Relaxed structures from a DFT study of these cases:
- tricarbonyl(trimethylenemethane)ruthenium adsorbed on a full inhibitor layer of CF3COOH (bound by CF3COOH → C2O2F3* + ½ H2; 6.1 per nm²) on bare Cu(111)
- the reaction Ru(tmm)(CO)3 → Ru(tmm)(CO)2* + CO* (Ru(tmm)(CO)3 = tricarbonyl(trimethylenemethane)ruthenium) at a full inhibitor layer of CF3COOH (bound by CF3COOH → C2O2F3* + ½ H2; 6.1 per nm²) on bare Cu(111)
- the reaction [C2F3O2]* + Ru(tmm)(CO)3 → [C2F3O2]Ru(tmm)(CO)2* + CO (Ru(tmm)(CO)3 = tricarbonyl(trimethylenemethane)ruthenium) at a full inhibitor layer of CF3COOH (bound by CF3COOH → C2O2F3* + ½ H2; 6.1 per nm²) on bare Cu(111)
- the reaction Ru(tmm)(CO)3 → Ru(CO)3* + tmm* (Ru(tmm)(CO)3 = tricarbonyl(trimethylenemethane)ruthenium) at a full inhibitor layer of CF3COOH (bound by CF3COOH → C2O2F3* + ½ H2; 6.1 per nm²) on bare Cu(111)
- tricarbonyl(trimethylenemethane)ruthenium adsorbed on a full inhibitor layer of CF3COOH (bound by CF3COOH → C2O2F3* + ½ H2; 6.1 per nm²), less one molecule per cell, on bare Cu(111)
- the reaction Ru(tmm)(CO)3 → Ru(tmm)(CO)2* + CO* (Ru(tmm)(CO)3 = tricarbonyl(trimethylenemethane)ruthenium) at a full inhibitor layer of CF3COOH (bound by CF3COOH → C2O2F3* + ½ H2; 6.1 per nm²), less one molecule per cell, on bare Cu(111)
- the reaction [C2F3O2]* + Ru(tmm)(CO)3 → [C2F3O2]Ru(tmm)(CO)2* + CO (Ru(tmm)(CO)3 = tricarbonyl(trimethylenemethane)ruthenium) at a full inhibitor layer of CF3COOH (bound by CF3COOH → C2O2F3* + ½ H2; 6.1 per nm²), less one molecule per cell, on bare Cu(111)

They can include metastable forms and reference structures, such as a clean host or a free molecule. Learned potentials proposed many of the starting structures, and made any amorphous part.

A slab (C23Cu108F24H6O19Ru), relaxed in r2SCAN+rVV10 with the first 54 atoms held:
181
Lattice="13.0813 0 0 -6.5407 11.3288 0 0 0 30" pbc="T T F"
Cu 2.907 0 6
Cu 7.267 0 6
Cu 11.628 0 6
Cu 0.727 1.259 6
Cu 5.087 1.259 6
Cu 9.448 1.259 6
Cu -1.454 2.518 6
Cu 2.907 2.518 6
Cu 7.267 2.518 6
Cu 0.727 3.776 6
Cu 5.087 3.776 6
Cu 9.448 3.776 6
Cu -1.454 5.035 6
Cu 2.907 5.035 6
Cu 7.267 5.035 6
Cu -3.634 6.294 6
Cu 0.727 6.294 6
Cu 5.087 6.294 6
Cu -1.454 7.553 6
Cu 2.907 7.553 6
Cu 7.267 7.553 6
Cu -3.634 8.811 6
Cu 0.727 8.811 6
Cu 5.087 8.811 6
Cu -5.814 10.07 6
Cu -1.453 10.07 6
Cu 2.907 10.07 6
Cu 1.454 0 8.056
Cu 5.814 0 8.056
Cu 10.174 0 8.056
Cu -0.727 1.259 8.056
Cu 3.634 1.259 8.056
Cu 7.994 1.259 8.056
Cu 1.454 2.518 8.056
Cu 5.814 2.518 8.056
Cu 10.174 2.518 8.056
Cu -0.727 3.776 8.056
Cu 3.634 3.776 8.056
Cu 7.994 3.776 8.056
Cu -2.907 5.035 8.056
Cu 1.454 5.035 8.056
Cu 5.814 5.035 8.056
Cu -0.727 6.294 8.056
Cu 3.634 6.294 8.056
Cu 7.994 6.294 8.056
Cu -2.907 7.553 8.056
Cu 1.454 7.553 8.056
Cu 5.814 7.553 8.056
Cu -5.087 8.811 8.056
Cu -0.727 8.811 8.056
Cu 3.634 8.811 8.056
Cu -2.907 10.07 8.056
Cu 1.454 10.07 8.056
Cu 5.814 10.07 8.056
Cu 6.536 1.25 10.132
Cu 2.148 1.252 10.114
Cu 10.898 1.252 10.116
Cu -0.003 2.493 10.13
Cu 4.357 2.492 10.118
Cu 8.689 2.492 10.112
Cu 2.178 3.752 10.124
Cu 6.522 3.767 10.13
Cu 10.893 3.755 10.072
Cu 0.001 5.011 10.131
Cu 4.352 5.034 10.091
Cu 8.692 5.028 10.078
Cu -2.169 6.254 10.093
Cu 6.529 6.27 10.092
Cu 0.006 7.536 10.105
Cu 4.318 7.537 10.082
Cu 8.721 7.535 10.067
Cu -2.168 8.819 10.094
Cu 6.529 8.802 10.091
Cu -4.388 10.043 10.077
Cu 4.352 10.041 10.093
Cu 0 10.062 10.132
Cu -2.189 11.317 10.073
Cu 2.178 11.321 10.125
Cu 6.523 11.305 10.129
Cu 2.16 6.273 10.156
Cu 2.16 8.803 10.156
Cu 9.395 3.811 12.036
Cu -3.686 11.257 12.037
Cu 5.055 1.203 12.124
Cu 9.436 1.341 12.149
Cu 11.596 2.535 12.123
Cu 0.778 3.739 12.147
Cu 5.052 3.783 12.122
Cu -1.519 5.03 12.149
Cu 2.918 5.025 12.143
Cu -3.631 6.301 12.105
Cu 5.107 6.305 12.081
Cu -1.506 7.534 12.081
Cu 7.338 7.531 12.068
Cu -3.629 8.767 12.101
Cu 5.111 8.762 12.082
Cu 2.92 10.044 12.147
Cu 0.779 11.324 12.148
Cu 5.055 11.284 12.124
Cu 0.66 1.199 12.199
Cu 2.895 2.399 12.15
Cu 7.198 2.535 12.196
Cu 7.272 5.067 12.17
Cu 0.67 6.261 12.186
Cu 2.86 7.535 12.18
Cu 0.67 8.802 12.178
Cu -1.52 10.038 12.152
Cu 7.274 9.995 12.173
O 5.299 7.527 13.799
O -1.529 3.776 13.858
O 3.999 4.459 13.899
O 3.992 10.615 13.905
O -1.523 11.304 13.857
O 7.241 0.014 14.146
O 9.7 1.36 14.137
O 3.154 2.392 14.139
O 0.694 3.722 14.147
O 7.396 5.004 14.137
O 0.411 8.659 14.135
O -5.667 10.057 14.141
O 0.432 0.935 14.17
O 6.979 2.792 14.167
O 0.421 6.412 14.15
O 3.094 7.54 14.196
C 10.098 0.277 14.584
C 3.554 3.475 14.582
C -0.467 3.758 14.568
C 4.276 7.537 14.563
C -0.46 11.321 14.568
C 7.3 3.885 14.692
C 0.411 7.539 14.693
C -5.772 11.175 14.695
O -3.819 7.238 15.76
C 10.113 0.055 16.111
C 3.558 3.711 16.107
C -0.731 3.774 16.086
C 4.618 7.553 16.065
F -3.949 11.242 16.124
C -0.724 11.321 16.087
C 7.757 3.844 16.168
F 9.103 3.862 16.153
C 0.303 7.557 16.233
C -5.292 11.226 16.165
F 5.341 8.643 16.328
F 5.096 1.071 16.408
F -1.452 2.7 16.421
F -1.441 4.868 16.398
F 2.956 4.871 16.378
F 5.353 6.479 16.357
F -1.428 10.232 16.413
F 2.972 10.229 16.4
F 4.829 3.79 16.531
F -1.002 7.583 16.548
F 4.847 11.311 16.527
F 6.939 0.005 16.789
F 0.83 0.986 16.797
F 9.509 1.032 16.765
F 2.95 2.741 16.766
F 7.359 2.744 16.793
F 0.388 3.772 16.791
F 0.846 6.474 16.779
F 3.533 7.556 16.825
F 0.884 8.631 16.753
F 7.337 4.903 16.852
C -3.857 7.323 16.904
F -5.672 10.153 16.854
H 9.684 4.682 18.556
H -1.428 6.127 18.594
Ru -3.942 7.469 18.811
C 7.24 7.641 18.916
C -3.523 9.334 18.9
O 6.104 7.716 19.042
O -3.249 10.441 18.995
C 9.243 5.291 19.336
C -1.899 6.717 19.368
H 8.339 4.907 19.791
H -1.278 7.463 19.849
C -2.983 6.143 20.101
C -3.654 7.037 20.991
H 8.527 6.701 21.489
H -3.073 7.788 21.513

A slab (C23Cu108F24H6O19Ru), relaxed in r2SCAN+rVV10 with the first 54 atoms held:
181
Lattice="13.0813 0 0 -6.5407 11.3288 0 0 0 30" pbc="T T F"
Cu 2.907 0 6
Cu 7.267 0 6
Cu 11.628 0 6
Cu 0.727 1.259 6
Cu 5.087 1.259 6
Cu 9.448 1.259 6
Cu -1.454 2.518 6
Cu 2.907 2.518 6
Cu 7.267 2.518 6
Cu 0.727 3.776 6
Cu 5.087 3.776 6
Cu 9.448 3.776 6
Cu -1.454 5.035 6
Cu 2.907 5.035 6
Cu 7.267 5.035 6
Cu -3.634 6.294 6
Cu 0.727 6.294 6
Cu 5.087 6.294 6
Cu -1.454 7.553 6
Cu 2.907 7.553 6
Cu 7.267 7.553 6
Cu -3.634 8.811 6
Cu 0.727 8.811 6
Cu 5.087 8.811 6
Cu -5.814 10.07 6
Cu -1.453 10.07 6
Cu 2.907 10.07 6
Cu 1.454 0 8.056
Cu 5.814 0 8.056
Cu 10.174 0 8.056
Cu -0.727 1.259 8.056
Cu 3.634 1.259 8.056
Cu 7.994 1.259 8.056
Cu 1.454 2.518 8.056
Cu 5.814 2.518 8.056
Cu 10.174 2.518 8.056
Cu -0.727 3.776 8.056
Cu 3.634 3.776 8.056
Cu 7.994 3.776 8.056
Cu -2.907 5.035 8.056
Cu 1.454 5.035 8.056
Cu 5.814 5.035 8.056
Cu -0.727 6.294 8.056
Cu 3.634 6.294 8.056
Cu 7.994 6.294 8.056
Cu -2.907 7.553 8.056
Cu 1.454 7.553 8.056
Cu 5.814 7.553 8.056
Cu -5.087 8.811 8.056
Cu -0.727 8.811 8.056
Cu 3.634 8.811 8.056
Cu -2.907 10.07 8.056
Cu 1.454 10.07 8.056
Cu 5.814 10.07 8.056
Cu 8.727 7.533 10.036
Cu 10.885 1.241 10.068
Cu 2.169 1.258 10.125
Cu 6.551 1.273 10.144
Cu 0.017 2.485 10.076
Cu 4.344 2.488 10.109
Cu -2.178 3.776 10.082
Cu 2.169 3.762 10.143
Cu 6.555 3.767 10.11
Cu -0.016 5.013 10.109
Cu 4.33 5.036 10.105
Cu 8.722 5.004 10.102
Cu -2.155 6.249 10.088
Cu 6.517 6.263 10.085
Cu -0.006 7.533 10.096
Cu 4.311 7.529 10.1
Cu -2.184 8.813 10.111
Cu 6.519 8.805 10.099
Cu -4.387 10.028 10.109
Cu 4.334 10.025 10.093
Cu -0.005 10.078 10.124
Cu -2.185 11.319 10.073
Cu 2.172 11.324 10.138
Cu 6.553 11.304 10.098
Cu 8.727 2.523 10.187
Cu 2.144 6.27 10.164
Cu 2.154 8.81 10.159
Cu 11.629 2.432 11.995
Cu 5.087 3.764 12.047
Cu -3.616 6.319 12.035
Cu 7.318 7.527 12.02
Cu -3.677 11.262 12.05
Cu 5.093 11.261 12.03
Cu 5.054 1.245 12.126
Cu 0.714 3.753 12.113
Cu 5.078 6.27 12.12
Cu -1.516 7.542 12.07
Cu 0.646 8.815 12.142
Cu 5.098 8.756 12.113
Cu -1.541 10.058 12.139
Cu 7.298 0.018 12.159
Cu 0.714 1.178 12.172
Cu 9.482 1.29 12.165
Cu 2.895 2.463 12.201
Cu 7.258 2.567 12.247
Cu 9.553 3.857 12.165
Cu 2.887 4.998 12.192
Cu 7.282 5.067 12.172
Cu 0.605 6.24 12.153
Cu 2.817 7.529 12.168
Cu -3.657 8.734 12.188
Cu 7.263 9.989 12.227
Cu 2.932 10.057 12.195
O -0.742 3.445 13.534
O 4.936 0.027 13.856
O 5.157 7.5 13.853
O 10.311 4.278 14.004
O 0.525 1.022 14.144
O 9.802 1.256 14.112
O 0.1 6.405 14.087
Cu 8.352 6.835 14.138
O 0.25 8.652 14.078
O 3.334 10.334 14.132
O 7.156 0.062 14.161
O 3.007 2.577 14.183
O 3.069 4.829 14.151
O 7.346 5.063 14.223
O 2.939 7.571 14.179
O -5.74 10.118 14.222
O 7.208 2.836 14.269
C -1.609 3.956 14.305
C 5.993 0.039 14.574
C 0.199 7.532 14.63
C 4.107 7.561 14.579
C 9.846 0.137 14.671
C 3.087 3.706 14.712
C -5.795 11.267 14.727
C 7.366 3.937 14.815
C -4.183 7.797 15.587
C -1.163 4.042 15.78
F 0.165 4.05 15.888
C 5.721 0.021 16.09
C 4.418 7.632 16.085
C 1.11 0.03 16.229
C 9.959 0.153 16.211
C 3.344 3.754 16.235
C 0.243 7.578 16.175
F 2.451 0.012 16.307
C 7.644 3.964 16.34
F 5.149 8.724 16.331
F 4.993 1.084 16.428
F -1.62 2.961 16.418
F 4.683 3.779 16.409
F -1.657 5.127 16.373
F 5.142 6.564 16.432
O -3.783 8.446 16.419
F -1.52 10.245 16.387
F 11.267 0.194 16.53
F 8.97 4.018 16.53
F 0.839 8.672 16.61
F 9.367 1.218 16.737
F 0.84 6.515 16.681
F -1.042 7.598 16.656
F 6.838 0.024 16.802
F 0.666 1.148 16.785
F 2.842 4.858 16.784
F 3.325 7.666 16.833
F 2.895 10.388 16.753
F 2.855 2.704 16.871
F 7.174 2.88 16.937
F 7.11 5.044 16.902
F -5.896 10.319 16.921
H 0.339 5.132 18.771
O 8.878 6.311 18.908
C -3.135 6.739 18.918
Ru -1.381 7.401 19.106
H 1.488 7.357 19.09
C -1.88 9.219 19.251
O -2.177 10.313 19.441
C -0.361 5.432 19.544
C 0.745 7.582 19.847
H -1.028 4.663 19.913
C -0.03 6.521 20.395
H 0.928 8.462 20.45
C -1.156 6.99 21.178
H -1.857 6.259 21.562
H -1.027 7.874 21.79

A slab (C23Cu108F24H6O19Ru), relaxed in r2SCAN+rVV10 with the first 54 atoms held:
181
Lattice="13.0813 0 0 -6.5407 11.3288 0 0 0 30" pbc="T T F"
Cu 2.907 0 6
Cu 7.267 0 6
Cu 11.628 0 6
Cu 0.727 1.259 6
Cu 5.087 1.259 6
Cu 9.448 1.259 6
Cu -1.454 2.518 6
Cu 2.907 2.518 6
Cu 7.267 2.518 6
Cu 0.727 3.776 6
Cu 5.087 3.776 6
Cu 9.448 3.776 6
Cu -1.454 5.035 6
Cu 2.907 5.035 6
Cu 7.267 5.035 6
Cu -3.634 6.294 6
Cu 0.727 6.294 6
Cu 5.087 6.294 6
Cu -1.454 7.553 6
Cu 2.907 7.553 6
Cu 7.267 7.553 6
Cu -3.634 8.811 6
Cu 0.727 8.811 6
Cu 5.087 8.811 6
Cu -5.814 10.07 6
Cu -1.453 10.07 6
Cu 2.907 10.07 6
Cu 1.454 0 8.056
Cu 5.814 0 8.056
Cu 10.174 0 8.056
Cu -0.727 1.259 8.056
Cu 3.634 1.259 8.056
Cu 7.994 1.259 8.056
Cu 1.454 2.518 8.056
Cu 5.814 2.518 8.056
Cu 10.174 2.518 8.056
Cu -0.727 3.776 8.056
Cu 3.634 3.776 8.056
Cu 7.994 3.776 8.056
Cu -2.907 5.035 8.056
Cu 1.454 5.035 8.056
Cu 5.814 5.035 8.056
Cu -0.727 6.294 8.056
Cu 3.634 6.294 8.056
Cu 7.994 6.294 8.056
Cu -2.907 7.553 8.056
Cu 1.454 7.553 8.056
Cu 5.814 7.553 8.056
Cu -5.087 8.811 8.056
Cu -0.727 8.811 8.056
Cu 3.634 8.811 8.056
Cu -2.907 10.07 8.056
Cu 1.454 10.07 8.056
Cu 5.814 10.07 8.056
Cu 8.728 7.533 10.036
Cu 10.885 1.24 10.065
Cu 2.174 1.253 10.122
Cu 0.015 2.482 10.076
Cu 4.357 2.509 10.139
Cu 2.158 3.745 10.108
Cu -2.178 3.777 10.078
Cu -0.017 5.015 10.114
Cu 4.36 5.022 10.108
Cu 8.718 5 10.092
Cu -2.153 6.249 10.083
Cu 2.133 6.292 10.111
Cu 6.523 6.265 10.085
Cu -0.013 7.537 10.101
Cu 4.317 7.527 10.098
Cu -2.187 8.816 10.113
Cu 6.518 8.808 10.101
Cu -4.384 10.026 10.116
Cu 4.331 10.024 10.095
Cu -0.005 10.078 10.129
Cu -2.182 11.324 10.072
Cu 2.169 11.319 10.144
Cu 6.553 11.301 10.096
Cu 6.553 1.275 10.151
Cu 8.724 2.519 10.179
Cu 6.528 3.765 10.165
Cu 2.159 8.808 10.161
Cu 11.628 2.434 11.988
Cu 2.848 5.021 12.049
Cu -3.603 6.316 12.022
Cu 7.322 7.536 12.021
Cu 5.091 11.256 12.029
Cu 5.05 1.243 12.118
Cu 0.722 3.763 12.125
Cu 9.553 3.843 12.147
Cu 5.082 6.288 12.118
Cu -1.513 7.544 12.075
Cu 0.661 8.809 12.142
Cu 5.098 8.76 12.122
Cu -1.535 10.054 12.142
Cu -3.675 11.267 12.053
Cu 7.292 0.015 12.175
Cu 0.705 1.175 12.163
Cu 9.489 1.263 12.156
Cu 2.865 2.477 12.186
Cu 7.28 2.566 12.249
Cu 5.044 3.79 12.201
Cu 7.302 5.08 12.155
Cu 0.613 6.242 12.165
Cu 2.832 7.483 12.163
Cu -3.654 8.731 12.213
Cu 2.931 10.029 12.206
Cu 7.265 9.99 12.24
O -0.756 3.459 13.52
O 4.898 0.06 13.864
O 5.189 7.468 13.894
O 10.285 4.259 13.986
O 0.468 1.034 14.128
O 9.852 1.179 14.085
O 0.104 6.436 14.104
Cu 8.464 6.975 14.117
O 0.396 8.67 14.083
O 7.116 0.106 14.186
O 2.873 2.675 14.156
O 7.38 2.894 14.242
O 4.686 4.013 14.166
O 7.457 5.129 14.167
O 2.968 7.33 14.174
O -5.742 10.139 14.238
O 3.228 10.257 14.168
C -1.629 3.959 14.289
C 5.95 0.101 14.589
C 4.126 7.465 14.595
C 0.231 7.564 14.638
C 9.807 0.074 14.675
C 3.704 3.435 14.695
C -5.832 11.292 14.727
C 7.477 4.01 14.77
C -4.251 7.782 15.725
C -1.188 4.076 15.761
F 0.136 4.108 15.865
C 5.658 0.171 16.101
C 4.361 7.663 16.107
C 1.046 0.083 16.233
C 9.879 0.154 16.217
C 3.431 3.815 16.167
F 2.771 4.995 16.152
C 0.064 7.67 16.17
F 2.389 0.083 16.332
C 7.677 4.059 16.305
F -1.705 5.169 16.324
F 5.027 8.806 16.302
F 4.945 1.282 16.351
F -1.631 3.003 16.422
F -1.245 7.743 16.446
F -1.617 10.443 16.465
F 11.178 0.201 16.572
F 8.986 4.028 16.577
F 5.113 6.664 16.577
F 9.288 1.253 16.671
O -3.998 8.313 16.686
F 0.658 8.743 16.657
F 6.759 0.201 16.829
F 0.585 1.206 16.766
F 2.673 2.924 16.789
F 7.185 5.188 16.817
F 0.568 6.587 16.808
F 3.225 7.698 16.79
F 2.785 10.425 16.795
F 7.098 3.024 16.898
F 4.553 3.982 16.86
F -5.958 10.379 16.933
H 0.859 3.639 18.339
H 2.759 5.214 18.833
O -2.902 6.308 19.078
C -1.752 6.318 19.089
C 0.367 4.018 19.228
Ru 0.132 6.262 19.204
H -0.515 3.482 19.554
C 2.207 5.538 19.709
C 0.352 8.082 19.668
O 0.493 9.158 20.044
C 1.127 4.744 20.185
H 2.743 6.17 20.405
C 0.302 5.436 21.156
H -0.598 4.947 21.509
H 0.784 6.09 21.872

A slab (C16Cu108F24O16), relaxed in r2SCAN+rVV10 with the first 54 atoms held:
164
Lattice="13.0813 0 0 -6.5407 11.3288 0 0 0 25" pbc="T T F"
Cu 2.907 0 6
Cu 7.267 0 6
Cu 11.628 0 6
Cu 0.727 1.259 6
Cu 5.087 1.259 6
Cu 9.448 1.259 6
Cu -1.454 2.518 6
Cu 2.907 2.518 6
Cu 7.267 2.518 6
Cu 0.727 3.776 6
Cu 5.087 3.776 6
Cu 9.448 3.776 6
Cu -1.454 5.035 6
Cu 2.907 5.035 6
Cu 7.267 5.035 6
Cu -3.634 6.294 6
Cu 0.727 6.294 6
Cu 5.087 6.294 6
Cu -1.454 7.553 6
Cu 2.907 7.553 6
Cu 7.267 7.553 6
Cu -3.634 8.811 6
Cu 0.727 8.811 6
Cu 5.087 8.811 6
Cu -5.814 10.07 6
Cu -1.453 10.07 6
Cu 2.907 10.07 6
Cu 1.454 0 8.056
Cu 5.814 0 8.056
Cu 10.174 0 8.056
Cu -0.727 1.259 8.056
Cu 3.634 1.259 8.056
Cu 7.994 1.259 8.056
Cu 1.454 2.518 8.056
Cu 5.814 2.518 8.056
Cu 10.174 2.518 8.056
Cu -0.727 3.776 8.056
Cu 3.634 3.776 8.056
Cu 7.994 3.776 8.056
Cu -2.907 5.035 8.056
Cu 1.454 5.035 8.056
Cu 5.814 5.035 8.056
Cu -0.727 6.294 8.056
Cu 3.634 6.294 8.056
Cu 7.994 6.294 8.056
Cu -2.907 7.553 8.056
Cu 1.454 7.553 8.056
Cu 5.814 7.553 8.056
Cu -5.087 8.811 8.056
Cu -0.727 8.811 8.056
Cu 3.634 8.811 8.056
Cu -2.907 10.07 8.056
Cu 1.454 10.07 8.056
Cu 5.814 10.07 8.056
Cu 8.73 7.532 10.029
Cu 10.884 1.242 10.066
Cu 2.174 1.252 10.124
Cu 0.015 2.482 10.079
Cu 4.357 2.509 10.14
Cu 2.157 3.744 10.11
Cu -2.18 3.78 10.083
Cu -0.015 5.014 10.114
Cu 4.359 5.02 10.108
Cu 8.717 4.999 10.096
Cu -2.142 6.255 10.071
Cu 2.131 6.291 10.111
Cu 6.523 6.26 10.083
Cu -0.013 7.541 10.106
Cu 4.314 7.527 10.096
Cu -2.188 8.815 10.123
Cu 6.513 8.81 10.088
Cu -4.383 10.021 10.117
Cu 4.33 10.026 10.094
Cu -0.006 10.08 10.132
Cu -2.183 11.323 10.075
Cu 2.168 11.321 10.143
Cu 6.553 11.303 10.096
Cu 6.553 1.279 10.153
Cu 8.724 2.52 10.184
Cu 6.527 3.767 10.173
Cu 2.155 8.809 10.161
Cu 11.631 2.435 11.993
Cu -3.567 6.302 11.991
Cu 7.304 7.546 11.987
Cu 5.088 11.26 12.03
Cu 5.051 1.246 12.12
Cu 0.723 3.763 12.13
Cu 2.846 5.02 12.051
Cu 5.079 6.285 12.115
Cu -1.507 7.548 12.094
Cu 5.088 8.762 12.119
Cu -1.54 10.055 12.149
Cu -3.677 11.262 12.053
Cu 7.293 0.024 12.173
Cu 0.704 1.173 12.172
Cu 9.491 1.265 12.161
Cu 2.865 2.475 12.186
Cu 5.045 3.792 12.209
Cu 9.557 3.841 12.163
Cu 7.308 5.091 12.177
Cu 0.61 6.241 12.167
Cu 2.822 7.483 12.16
Cu -3.661 8.717 12.247
Cu 0.66 8.816 12.153
Cu 2.927 10.03 12.2
Cu 7.257 9.991 12.218
Cu 7.285 2.581 12.26
O -0.742 3.451 13.525
O 4.907 0.065 13.859
O 5.173 7.473 13.869
O 10.299 4.24 14.005
Cu 8.458 6.956 13.951
O 0.486 0.995 14.135
O 9.853 1.167 14.09
O 2.866 2.674 14.15
O 0.048 6.445 14.081
O 0.379 8.671 14.091
O 7.124 0.121 14.18
O 7.397 2.941 14.242
O 4.682 4.008 14.17
O 7.469 5.18 14.239
O 2.956 7.318 14.166
O -5.759 10.094 14.206
O 3.234 10.244 14.156
C -1.614 3.941 14.305
C 5.958 0.104 14.585
C 4.116 7.457 14.58
C 0.191 7.564 14.64
C 9.814 0.057 14.672
C 3.697 3.43 14.697
C -5.821 11.24 14.715
C 7.492 4.042 14.806
C -1.17 4.023 15.78
F 0.152 4.058 15.883
C 5.668 0.156 16.097
C 4.367 7.638 16.09
C 1.093 0 16.214
C 9.894 0.118 16.214
C 3.421 3.801 16.172
F 2.778 4.988 16.159
C 0.037 7.628 16.18
F 2.437 0.052 16.271
C 7.688 4.038 16.341
F 5.039 8.777 16.288
F 4.952 1.263 16.357
F -1.606 2.919 16.397
F -1.692 5.085 16.386
F 5.122 6.631 16.538
F -1.279 7.684 16.46
F -1.599 10.424 16.452
F 11.195 0.145 16.564
F 8.996 3.973 16.614
F 9.315 1.216 16.685
F 0.611 8.721 16.67
F 6.772 0.187 16.822
F 0.606 1.087 16.794
F 2.652 2.915 16.782
F 0.561 6.569 16.78
F 3.239 7.672 16.783
F 2.79 10.387 16.779
F 7.09 2.993 16.898
F 4.546 3.949 16.866
F 7.213 5.156 16.889
F -5.846 10.255 16.892

A slab (C23Cu108F24H6O19Ru), relaxed in r2SCAN+rVV10 with the first 54 atoms held:
181
Lattice="13.0813 0 0 -6.5407 11.3288 0 0 0 30" pbc="T T F"
Cu 2.907 0 6
Cu 7.267 0 6
Cu 11.628 0 6
Cu 0.727 1.259 6
Cu 5.087 1.259 6
Cu 9.448 1.259 6
Cu -1.454 2.518 6
Cu 2.907 2.518 6
Cu 7.267 2.518 6
Cu 0.727 3.776 6
Cu 5.087 3.776 6
Cu 9.448 3.776 6
Cu -1.454 5.035 6
Cu 2.907 5.035 6
Cu 7.267 5.035 6
Cu -3.634 6.294 6
Cu 0.727 6.294 6
Cu 5.087 6.294 6
Cu -1.454 7.553 6
Cu 2.907 7.553 6
Cu 7.267 7.553 6
Cu -3.634 8.811 6
Cu 0.727 8.811 6
Cu 5.087 8.811 6
Cu -5.814 10.07 6
Cu -1.453 10.07 6
Cu 2.907 10.07 6
Cu 1.454 0 8.056
Cu 5.814 0 8.056
Cu 10.174 0 8.056
Cu -0.727 1.259 8.056
Cu 3.634 1.259 8.056
Cu 7.994 1.259 8.056
Cu 1.454 2.518 8.056
Cu 5.814 2.518 8.056
Cu 10.174 2.518 8.056
Cu -0.727 3.776 8.056
Cu 3.634 3.776 8.056
Cu 7.994 3.776 8.056
Cu -2.907 5.035 8.056
Cu 1.454 5.035 8.056
Cu 5.814 5.035 8.056
Cu -0.727 6.294 8.056
Cu 3.634 6.294 8.056
Cu 7.994 6.294 8.056
Cu -2.907 7.553 8.056
Cu 1.454 7.553 8.056
Cu 5.814 7.553 8.056
Cu -5.087 8.811 8.056
Cu -0.727 8.811 8.056
Cu 3.634 8.811 8.056
Cu -2.907 10.07 8.056
Cu 1.454 10.07 8.056
Cu 5.814 10.07 8.056
Cu 13.062 0.009 10.124
Cu 2.153 1.262 10.124
Cu -0.021 2.522 10.148
Cu 4.341 2.47 10.116
Cu 8.707 2.481 10.147
Cu 6.537 3.731 10.078
Cu 10.876 3.747 10.124
Cu 0.009 5.027 10.122
Cu 4.343 5.031 10.119
Cu 8.722 5.01 10.078
Cu -2.19 6.275 10.089
Cu 2.188 6.272 10.145
Cu 6.514 6.27 10.075
Cu -0.008 7.522 10.077
Cu 8.706 7.526 10.061
Cu -2.18 8.793 10.061
Cu 2.19 8.774 10.077
Cu 6.53 8.812 10.102
Cu 4.38 10.047 10.115
Cu -4.373 10.057 10.056
Cu 0.004 10.061 10.076
Cu -2.205 11.319 10.103
Cu 2.163 11.325 10.118
Cu 6.523 1.227 10.154
Cu 10.889 1.253 10.151
Cu 2.163 3.767 10.152
Cu 4.366 7.536 10.154
Cu 5.093 3.725 12.049
Cu 7.258 5.014 12.04
Cu -3.624 8.755 12.036
Cu 0.713 8.786 12.043
Cu 2.912 10.018 12.049
Cu 9.385 3.786 12.145
Cu -1.502 5.076 12.096
Cu 0.712 6.33 12.145
Cu 9.426 6.296 12.118
Cu 7.307 7.518 12.06
Cu -1.48 7.551 12.114
Cu -5.784 10.033 12.094
Cu -1.478 9.998 12.062
Cu -3.653 11.264 12.095
Cu 5.039 1.159 12.216
Cu 9.401 1.211 12.193
Cu 0.681 1.297 12.155
Cu 2.901 2.491 12.156
Cu 7.185 2.465 12.17
Cu 11.563 2.562 12.202
Cu 0.682 3.835 12.201
Cu 2.935 5.03 12.193
Cu 5.15 6.231 12.196
Cu 2.956 7.576 12.169
Cu 5.162 8.782 12.217
Cu 0.715 11.223 12.195
Cu 5.075 11.301 12.155
O -4.676 10.567 13.822
O 8.853 4.002 14.033
O 0.793 6.917 14.03
O 5.014 0.595 14.149
O 3.115 2.615 14.095
O 4.865 11.177 14.095
O 9.465 0.982 14.161
O 0.763 1.157 14.172
O 7.099 2.604 14.165
O -1.511 2.853 14.173
O 0.434 3.977 14.174
O 3.108 4.863 14.161
O 5.562 6.275 14.159
O 2.887 7.72 14.168
O 5.667 8.522 14.15
O 0.473 10.893 14.159
C -2.783 7.292 14.488
C 1.344 0.145 14.559
C 7.988 3.327 14.648
C 1.813 7.319 14.648
H -4.743 8.237 14.648
H -2.632 9.463 14.648
C 6.011 0.079 14.706
C 10.406 0.335 14.67
C -0.53 3.399 14.722
C 3.195 3.723 14.67
H 8.336 6.374 14.74
C -4.194 7.306 14.729
C 5.615 7.401 14.707
C -2.095 8.524 14.727
H -1.012 8.54 14.735
H -2.626 5.163 14.848
H -1.011 6.1 14.846
C -2.091 6.101 14.863
C -5.031 11.187 16.055
C 8.035 3.545 16.169
C 3.57 3.66 16.166
F 4.912 3.712 16.237
C 1.597 7.385 16.169
F 3.015 10.168 16.232
C 3.731 11.305 16.165
C 5.978 0.035 16.261
C -0.518 3.377 16.277
C 5.664 7.407 16.262
F -5.606 10.005 16.322
F -3.719 11.094 16.321
F 7.466 4.745 16.414
F 0.842 8.477 16.414
F 9.305 3.592 16.582
F 0.92 6.307 16.578
Ru -2.835 7.381 16.594
F -1.15 2.303 16.736
F 3.168 2.529 16.734
F 0.726 3.386 16.739
F 6.946 7.392 16.682
F -1.194 10.248 16.677
F 4.911 11.087 16.734
F 7.201 0.007 16.768
F 0.982 0.774 16.838
F 5.317 1.07 16.757
F -1.14 4.453 16.786
F 5.073 6.335 16.767
F 5.099 8.498 16.757
F 9.634 0.916 16.855
F 7.393 2.631 16.865
F 3.073 4.681 16.855
F 2.708 7.482 16.868
C -3.607 8.714 17.733
C 9.478 6.113 17.793
C -1.348 7.422 17.788
O -4.002 9.405 18.548
O 9.07 5.46 18.633
O -0.572 7.459 18.621
